Relaxed structures from a DFT study of an ordered alloy with Ge on 1 of 8 Si sites in Si (Fd-3m); neutral Si7Ge cell of symmetry P-43m, in shear on (111) along [11-2]

They can include metastable forms, forms that only their symmetry keeps from distorting, and reference structures, such as a clean host or a free molecule. Many lattices were held, and may come from another functional.

The crystal with its guest (Si7Ge), relaxed in r2SCAN with the lattice free:
{"group": "P-43m", "cell": {"a": 5.465}, "sites": [["Ge", "1a", 0, 0, 0], ["Si", "3c", 0, 0.5, 0.5], ["Si", "4e", 0.2526, 0.2526, 0.2526]]}

The crystal with its guest (Si7Ge), relaxed in r2SCAN with its shear strain held at 1.4% and its other strains free:
{"group": "Cm", "cell": {"a": 7.777, "b": 7.74, "c": 5.424, "beta": 90.18}, "sites": [["Ge", "2a", 0.0002, 0, 0.9995], ["Si", "2a", 0.0001, 0.5, 0.9999], ["Si", "2a", 0.2473, 0.5, 0.7477], ["Si", "2a", 0.2525, 0, 0.7477], ["Si", "4b", 0.2501, 0.25, 0.4997], ["Si", "4b", 0.4999, 0.2475, 0.2529]]}

The crystal with its guest (Si7Ge), relaxed in r2SCAN with its shear strain held at 3.5% and its other strains free:
{"group": "Cm", "cell": {"a": 7.849, "b": 7.758, "c": 5.361, "beta": 90.41}, "sites": [["Ge", "2a", 0.0004, 0, 0.9989], ["Si", "2a", 0.0003, 0.5, 0.9995], ["Si", "2a", 0.2471, 0.5, 0.7482], ["Si", "2a", 0.2524, 0, 0.748], ["Si", "4b", 0.2502, 0.25, 0.4993], ["Si", "4b", 0.4997, 0.2475, 0.2534]]}

The crystal with its guest (Si7Ge), relaxed in r2SCAN with its shear strain held at 7% and its other strains free:
{"group": "Cm", "cell": {"a": 7.972, "b": 7.785, "c": 5.257, "beta": 90.68}, "sites": [["Ge", "2a", 0.0006, 0, 0.998], ["Si", "2a", 0.0005, 0.5, 0.9986], ["Si", "2a", 0.247, 0.5, 0.7489], ["Si", "2a", 0.2522, 0, 0.7488], ["Si", "4b", 0.2504, 0.25, 0.4984], ["Si", "4b", 0.4995, 0.2475, 0.2544]]}

The crystal with its guest (Si7Ge), relaxed in r2SCAN with its shear strain held at 10.5% and its other strains free:
{"group": "Cm", "cell": {"a": 8.096, "b": 7.813, "c": 5.149, "beta": 90.83}, "sites": [["Ge", "2a", 0.0008, 0, 0.9968], ["Si", "2a", 0.0006, 0.5, 0.9978], ["Si", "2a", 0.2468, 0.5, 0.7497], ["Si", "2a", 0.2522, 0, 0.7496], ["Si", "4b", 0.2504, 0.25, 0.4976], ["Si", "4b", 0.4994, 0.2476, 0.2555]]}

The crystal with its guest (Si7Ge), relaxed in r2SCAN with its shear strain held at 14% and its other strains free:
{"group": "Cm", "cell": {"a": 8.219, "b": 7.841, "c": 5.041, "beta": 90.88}, "sites": [["Ge", "2a", 0.0008, 0, 0.9952], ["Si", "2a", 0.0006, 0.5, 0.9969], ["Si", "2a", 0.2467, 0.5, 0.7507], ["Si", "2a", 0.2523, 0, 0.7506], ["Si", "4b", 0.2505, 0.25, 0.4964], ["Si", "4b", 0.4993, 0.2476, 0.2569]]}

The crystal with its guest (Si7Ge), relaxed in r2SCAN with its shear strain held at 17.5% and its other strains free:
{"group": "Cm", "cell": {"a": 8.339, "b": 7.871, "c": 4.929, "beta": 90.84}, "sites": [["Ge", "2a", 0.0008, 0, 0.9938], ["Si", "2a", 0.0006, 0.5, 0.9957], ["Si", "2a", 0.2466, 0.5, 0.7518], ["Si", "2a", 0.2524, 0, 0.7517], ["Si", "4b", 0.2505, 0.25, 0.4952], ["Si", "4b", 0.4993, 0.2476, 0.2583]]}

The crystal with its guest (Si7Ge), relaxed in r2SCAN with its shear strain held at 21% and its other strains free:
{"group": "Cm", "cell": {"a": 8.458, "b": 7.899, "c": 4.818, "beta": 90.74}, "sites": [["Ge", "2a", 0.0008, 0, 0.9919], ["Si", "2a", 0.0006, 0.5, 0.9945], ["Si", "2a", 0.2465, 0.5, 0.7531], ["Si", "2a", 0.2527, 0, 0.7529], ["Si", "4b", 0.2504, 0.2501, 0.4938], ["Si", "4b", 0.4994, 0.2476, 0.2601]]}

The crystal with its guest (Si7Ge), relaxed in r2SCAN with its shear strain held at 24.5% and its other strains free:
{"group": "Cm", "cell": {"a": 8.579, "b": 7.921, "c": 4.707, "beta": 90.56}, "sites": [["Ge", "2a", 0.0009, 0, 0.9895], ["Si", "2a", 0.0005, 0.5, 0.9929], ["Si", "2a", 0.2464, 0.5, 0.7548], ["Si", "2a", 0.2532, 0, 0.7543], ["Si", "4b", 0.2502, 0.2501, 0.492], ["Si", "4b", 0.4993, 0.2476, 0.2622]]}

The crystal with its guest (Si7Ge), relaxed in r2SCAN with its shear strain held at 28% and its other strains free:
{"group": "Cm", "cell": {"a": 8.696, "b": 7.946, "c": 4.596, "beta": 90.38}, "sites": [["Ge", "2a", 0.0004, 0, 0.9879], ["Si", "2a", 0.0003, 0.5, 0.9908], ["Si", "2a", 0.2461, 0.5, 0.7567], ["Si", "2a", 0.2534, 0, 0.7564], ["Si", "4b", 0.2502, 0.25, 0.4898], ["Si", "4b", 0.4997, 0.2475, 0.2643]]}

The crystal with its guest (Si7Ge), relaxed in r2SCAN with its shear strain held at 31.5% and its other strains free:
{"group": "Cm", "cell": {"a": 8.809, "b": 7.982, "c": 4.482, "beta": 90.12}, "sites": [["Ge", "2a", 0.0001, 0, 0.9858], ["Si", "2a", 0.0001, 0.5, 0.9893], ["Si", "2a", 0.246, 0.5, 0.7582], ["Si", "2a", 0.2538, 0, 0.7583], ["Si", "4b", 0.2501, 0.25, 0.4879], ["Si", "4b", 0.4999, 0.2474, 0.2663]]}

The crystal with its guest (Si7Ge), relaxed in r2SCAN with its shear strain held at 35% and its other strains free:
{"group": "Cm", "cell": {"a": 8.921, "b": 8.014, "c": 4.368, "beta": 90.17}, "sites": [["Ge", "2a", 0.0002, 0, 0.983], ["Si", "2a", 0.0001, 0.5, 0.9877], ["Si", "2a", 0.2456, 0.5, 0.7602], ["Si", "2a", 0.2542, 0, 0.76], ["Si", "4b", 0.2501, 0.25, 0.4858], ["Si", "4b", 0.4998, 0.2474, 0.2688]]}

The crystal with its guest (Si7Ge), relaxed in r2SCAN with its shear strain held at 42% and its other strains free:
{"group": "Cm", "cell": {"a": 9.158, "b": 8.053, "c": 4.154, "beta": 90.82}, "sites": [["Ge", "2a", 0.0009, 0, 0.9768], ["Si", "2a", 0.0005, 0.5, 0.982], ["Si", "2a", 0.2443, 0.5, 0.7657], ["Si", "2a", 0.2544, 0, 0.7658], ["Si", "4b", 0.2506, 0.25, 0.4794], ["Si", "4b", 0.4993, 0.247, 0.2754]]}

The crystal with its guest (Si7Ge), relaxed in r2SCAN with its shear strain held at 45.5% and its other strains free:
{"group": "Cm", "cell": {"a": 9.263, "b": 8.074, "c": 4.04, "beta": 91.14}, "sites": [["Ge", "2a", 0.0013, 0, 0.973], ["Si", "2a", 0.0006, 0.5, 0.9775], ["Si", "2a", 0.2436, 0.5, 0.7696], ["Si", "2a", 0.2544, 0, 0.7696], ["Si", "4b", 0.2509, 0.2499, 0.4749], ["Si", "4b", 0.4991, 0.2464, 0.2802]]}

The crystal with its guest (Si7Ge), relaxed in r2SCAN with its shear strain held at 38.5% and its other strains free:
{"group": "Cm", "cell": {"a": 9.034, "b": 8.039, "c": 4.257, "beta": 90.46}, "sites": [["Ge", "2a", 0.0005, 0, 0.98], ["Si", "2a", 0.0003, 0.5, 0.9852], ["Si", "2a", 0.245, 0.5, 0.7628], ["Si", "2a", 0.2543, 0, 0.7625], ["Si", "4b", 0.2503, 0.25, 0.4828], ["Si", "4b", 0.4996, 0.2472, 0.2719]]}

The crystal with its guest (Si7Ge), relaxed in PBEsol with the lattice free:
{"group": "P-43m", "cell": {"a": 5.461}, "sites": [["Ge", "1a", 0, 0, 0], ["Si", "3c", 0, 0.5, 0.5], ["Si", "4e", 0.2525, 0.2525, 0.2525]]}

The crystal with its guest (Si7Ge), relaxed in PBEsol with its shear strain held at 1.4% and its other strains free:
{"group": "Cm", "cell": {"a": 7.77, "b": 7.736, "c": 5.419, "beta": 90.18}, "sites": [["Ge", "2a", 0.0002, 0, 0.9996], ["Si", "2a", 0.0002, 0.5, 0.9998], ["Si", "2a", 0.2473, 0.5, 0.7477], ["Si", "2a", 0.2524, 0, 0.7477], ["Si", "4b", 0.2501, 0.25, 0.4997], ["Si", "4b", 0.4998, 0.2475, 0.2529]]}

The crystal with its guest (Si7Ge), relaxed in PBEsol with its shear strain held at 3.5% and its other strains free:
{"group": "Cm", "cell": {"a": 7.843, "b": 7.751, "c": 5.357, "beta": 90.4}, "sites": [["Ge", "2a", 0.0004, 0, 0.9989], ["Si", "2a", 0.0003, 0.5, 0.9993], ["Si", "2a", 0.2471, 0.5, 0.7482], ["Si", "2a", 0.2523, 0, 0.7481], ["Si", "4b", 0.2503, 0.25, 0.4992], ["Si", "4b", 0.4996, 0.2475, 0.2535]]}

The crystal with its guest (Si7Ge), relaxed in PBEsol with its shear strain held at 7% and its other strains free:
{"group": "Cm", "cell": {"a": 7.964, "b": 7.779, "c": 5.251, "beta": 90.66}, "sites": [["Ge", "2a", 0.0007, 0, 0.9978], ["Si", "2a", 0.0006, 0.5, 0.9985], ["Si", "2a", 0.2469, 0.5, 0.7491], ["Si", "2a", 0.2522, 0, 0.7489], ["Si", "4b", 0.2504, 0.2501, 0.4983], ["Si", "4b", 0.4994, 0.2476, 0.2546]]}

The crystal with its guest (Si7Ge), relaxed in PBEsol with its shear strain held at 10.5% and its other strains free:
{"group": "Cm", "cell": {"a": 8.085, "b": 7.807, "c": 5.141, "beta": 90.8}, "sites": [["Ge", "2a", 0.0009, 0, 0.9965], ["Si", "2a", 0.0007, 0.5, 0.9975], ["Si", "2a", 0.2468, 0.5, 0.75], ["Si", "2a", 0.2522, 0, 0.7499], ["Si", "4b", 0.2505, 0.2501, 0.4972], ["Si", "4b", 0.4992, 0.2476, 0.2559]]}

The crystal with its guest (Si7Ge), relaxed in PBEsol with its shear strain held at 14% and its other strains free:
{"group": "Cm", "cell": {"a": 8.204, "b": 7.837, "c": 5.03, "beta": 90.82}, "sites": [["Ge", "2a", 0.0009, 0, 0.995], ["Si", "2a", 0.0007, 0.5, 0.9964], ["Si", "2a", 0.2467, 0.5, 0.7511], ["Si", "2a", 0.2522, 0, 0.751], ["Si", "4b", 0.2505, 0.25, 0.496], ["Si", "4b", 0.4993, 0.2476, 0.2573]]}

The crystal with its guest (Si7Ge), relaxed in PBEsol with its shear strain held at 17.5% and its other strains free:
{"group": "Cm", "cell": {"a": 8.322, "b": 7.865, "c": 4.917, "beta": 90.78}, "sites": [["Ge", "2a", 0.0008, 0, 0.9933], ["Si", "2a", 0.0007, 0.5, 0.995], ["Si", "2a", 0.2465, 0.5, 0.7523], ["Si", "2a", 0.2524, 0, 0.7523], ["Si", "4b", 0.2505, 0.25, 0.4945], ["Si", "4b", 0.4993, 0.2475, 0.259]]}

The crystal with its guest (Si7Ge), relaxed in PBEsol with its shear strain held at 21% and its other strains free:
{"group": "Cm", "cell": {"a": 8.442, "b": 7.883, "c": 4.805, "beta": 90.67}, "sites": [["Ge", "2a", 0.0007, 0, 0.9912], ["Si", "2a", 0.0006, 0.5, 0.9932], ["Si", "2a", 0.2464, 0.5, 0.754], ["Si", "2a", 0.2526, 0, 0.7541], ["Si", "4b", 0.2504, 0.25, 0.4925], ["Si", "4b", 0.4994, 0.2475, 0.2612]]}

The crystal with its guest (Si7Ge), relaxed in PBEsol with its shear strain held at 24.5% and its other strains free:
{"group": "Cm", "cell": {"a": 8.557, "b": 7.907, "c": 4.692, "beta": 90.53}, "sites": [["Ge", "2a", 0.0006, 0, 0.989], ["Si", "2a", 0.0005, 0.5, 0.9915], ["Si", "2a", 0.2463, 0.5, 0.7559], ["Si", "2a", 0.2529, 0, 0.7559], ["Si", "4b", 0.2504, 0.25, 0.4905], ["Si", "4b", 0.4995, 0.2475, 0.2634]]}

The crystal with its guest (Si7Ge), relaxed in PBEsol with its shear strain held at 31.5% and its other strains free:
{"group": "Cm", "cell": {"a": 8.775, "b": 7.974, "c": 4.459, "beta": 90.1}, "sites": [["Ge", "2a", 0.0001, 0, 0.9844], ["Si", "2a", 0.0001, 0.5, 0.9878], ["Si", "2a", 0.2461, 0.5, 0.7595], ["Si", "2a", 0.2537, 0, 0.7595], ["Si", "4b", 0.2501, 0.25, 0.4862], ["Si", "4b", 0.4999, 0.2473, 0.2682]]}

The crystal with its guest (Si7Ge), relaxed in PBEsol with its shear strain held at 35% and its other strains free:
{"group": "Cm", "cell": {"a": 8.883, "b": 7.996, "c": 4.344, "beta": 90.14}, "sites": [["Ge", "2a", 0.0001, 0, 0.9814], ["Si", "2a", 0.0001, 0.5, 0.9849], ["Si", "2a", 0.2458, 0.5, 0.7621], ["Si", "2a", 0.254, 0, 0.7621], ["Si", "4b", 0.2501, 0.25, 0.4832], ["Si", "4b", 0.4999, 0.247, 0.2715]]}

The crystal with its guest (Si7Ge), relaxed in PBEsol with its shear strain held at 28% and its other strains free:
{"group": "Cm", "cell": {"a": 8.665, "b": 7.947, "c": 4.573, "beta": 90.3}, "sites": [["Ge", "2a", 0.0003, 0, 0.9868], ["Si", "2a", 0.0003, 0.5, 0.9903], ["Si", "2a", 0.2462, 0.5, 0.7572], ["Si", "2a", 0.2534, 0, 0.7576], ["Si", "4b", 0.2502, 0.2499, 0.4886], ["Si", "4b", 0.4997, 0.2474, 0.2654]]}

The crystal with its guest (Si7Ge), relaxed in RPBE with the lattice free:
{"group": "P-43m", "cell": {"a": 5.531}, "sites": [["Ge", "1a", 0, 0, 0], ["Si", "3c", 0, 0.5, 0.5], ["Si", "4e", 0.2531, 0.2531, 0.2531]]}

The crystal with its guest (Si7Ge), relaxed in RPBE with its shear strain held at 1.4% and its other strains free:
{"group": "Cm", "cell": {"a": 7.871, "b": 7.831, "c": 5.49, "beta": 90.18}, "sites": [["Ge", "2a", 0.0002, 0, 0.9996], ["Si", "2a", 0.0001, 0.5, 0.9997], ["Si", "2a", 0.2468, 0.5, 0.7472], ["Si", "2a", 0.253, 0, 0.7472], ["Si", "4b", 0.2501, 0.25, 0.4997], ["Si", "4b", 0.4999, 0.2469, 0.2534]]}

The crystal with its guest (Si7Ge), relaxed in RPBE with its shear strain held at 3.5% and its other strains free:
{"group": "Cm", "cell": {"a": 7.944, "b": 7.848, "c": 5.427, "beta": 90.42}, "sites": [["Ge", "2a", 0.0004, 0, 0.999], ["Si", "2a", 0.0003, 0.5, 0.9994], ["Si", "2a", 0.2466, 0.5, 0.7477], ["Si", "2a", 0.2529, 0, 0.7476], ["Si", "4b", 0.2502, 0.25, 0.4993], ["Si", "4b", 0.4997, 0.247, 0.2539]]}

The crystal with its guest (Si7Ge), relaxed in RPBE with its shear strain held at 7% and its other strains free:
{"group": "Cm", "cell": {"a": 8.068, "b": 7.876, "c": 5.32, "beta": 90.69}, "sites": [["Ge", "2a", 0.0007, 0, 0.9979], ["Si", "2a", 0.0005, 0.5, 0.9987], ["Si", "2a", 0.2464, 0.5, 0.7484], ["Si", "2a", 0.2528, 0, 0.7483], ["Si", "4b", 0.2504, 0.2501, 0.4984], ["Si", "4b", 0.4995, 0.247, 0.2549]]}

The crystal with its guest (Si7Ge), relaxed in RPBE with its shear strain held at 10.5% and its other strains free:
{"group": "Cm", "cell": {"a": 8.192, "b": 7.906, "c": 5.211, "beta": 90.84}, "sites": [["Ge", "2a", 0.0008, 0, 0.9968], ["Si", "2a", 0.0006, 0.5, 0.9978], ["Si", "2a", 0.2463, 0.5, 0.7492], ["Si", "2a", 0.2528, 0, 0.749], ["Si", "4b", 0.2504, 0.2501, 0.4976], ["Si", "4b", 0.4993, 0.247, 0.256]]}

The crystal with its guest (Si7Ge), relaxed in RPBE with its shear strain held at 14% and its other strains free:
{"group": "Cm", "cell": {"a": 8.316, "b": 7.935, "c": 5.1, "beta": 90.88}, "sites": [["Ge", "2a", 0.0008, 0, 0.9955], ["Si", "2a", 0.0006, 0.5, 0.9968], ["Si", "2a", 0.2461, 0.5, 0.7501], ["Si", "2a", 0.2529, 0, 0.75], ["Si", "4b", 0.2504, 0.2501, 0.4965], ["Si", "4b", 0.4993, 0.247, 0.2573]]}

The crystal with its guest (Si7Ge), relaxed in RPBE with its shear strain held at 17.5% and its other strains free:
{"group": "Cm", "cell": {"a": 8.436, "b": 7.965, "c": 4.987, "beta": 90.85}, "sites": [["Ge", "2a", 0.0008, 0, 0.9939], ["Si", "2a", 0.0006, 0.5, 0.9958], ["Si", "2a", 0.2459, 0.5, 0.7512], ["Si", "2a", 0.2531, 0, 0.7511], ["Si", "4b", 0.2505, 0.25, 0.4952], ["Si", "4b", 0.4993, 0.247, 0.2588]]}

The crystal with its guest (Si7Ge), relaxed in RPBE with its shear strain held at 21% and its other strains free:
{"group": "Cm", "cell": {"a": 8.556, "b": 7.992, "c": 4.872, "beta": 90.73}, "sites": [["Ge", "2a", 0.0007, 0, 0.9921], ["Si", "2a", 0.0006, 0.5, 0.9944], ["Si", "2a", 0.2457, 0.5, 0.7525], ["Si", "2a", 0.2534, 0, 0.7524], ["Si", "4b", 0.2504, 0.25, 0.4937], ["Si", "4b", 0.4994, 0.247, 0.2606]]}

The crystal with its guest (Si7Ge), relaxed in RPBE with its shear strain held at 24.5% and its other strains free:
{"group": "Cm", "cell": {"a": 8.676, "b": 8.009, "c": 4.76, "beta": 90.57}, "sites": [["Ge", "2a", 0.0006, 0, 0.9897], ["Si", "2a", 0.0005, 0.5, 0.9927], ["Si", "2a", 0.2455, 0.5, 0.7543], ["Si", "2a", 0.2538, 0, 0.7542], ["Si", "4b", 0.2503, 0.25, 0.4916], ["Si", "4b", 0.4995, 0.2469, 0.2629]]}

The crystal with its guest (Si7Ge), relaxed in RPBE with its shear strain held at 28% and its other strains free:
{"group": "Cm", "cell": {"a": 8.793, "b": 8.036, "c": 4.645, "beta": 90.36}, "sites": [["Ge", "2a", 0.0004, 0, 0.9874], ["Si", "2a", 0.0003, 0.5, 0.991], ["Si", "2a", 0.2452, 0.5, 0.7562], ["Si", "2a", 0.2543, 0, 0.7561], ["Si", "4b", 0.2502, 0.25, 0.4895], ["Si", "4b", 0.4997, 0.2469, 0.2652]]}

The crystal with its guest (Si7Ge), relaxed in RPBE with its shear strain held at 35% and its other strains free:
{"group": "Cm", "cell": {"a": 9.009, "b": 8.105, "c": 4.407, "beta": 90.15}, "sites": [["Ge", "2a", 0.0002, 0, 0.9823], ["Si", "2a", 0.0001, 0.5, 0.9874], ["Si", "2a", 0.2445, 0.5, 0.7598], ["Si", "2a", 0.2553, 0, 0.7599], ["Si", "4b", 0.2501, 0.25, 0.4851], ["Si", "4b", 0.4999, 0.2466, 0.2702]]}

The crystal with its guest (Si7Ge), relaxed in RPBE with its shear strain held at 31.5% and its other strains free:
{"group": "Cm", "cell": {"a": 8.902, "b": 8.073, "c": 4.526, "beta": 90.11}, "sites": [["Ge", "2a", 0.0001, 0, 0.9849], ["Si", "2a", 0.0001, 0.5, 0.9899], ["Si", "2a", 0.245, 0.5, 0.7576], ["Si", "2a", 0.2549, 0, 0.758], ["Si", "4b", 0.2501, 0.25, 0.4875], ["Si", "4b", 0.4999, 0.2469, 0.2674]]}
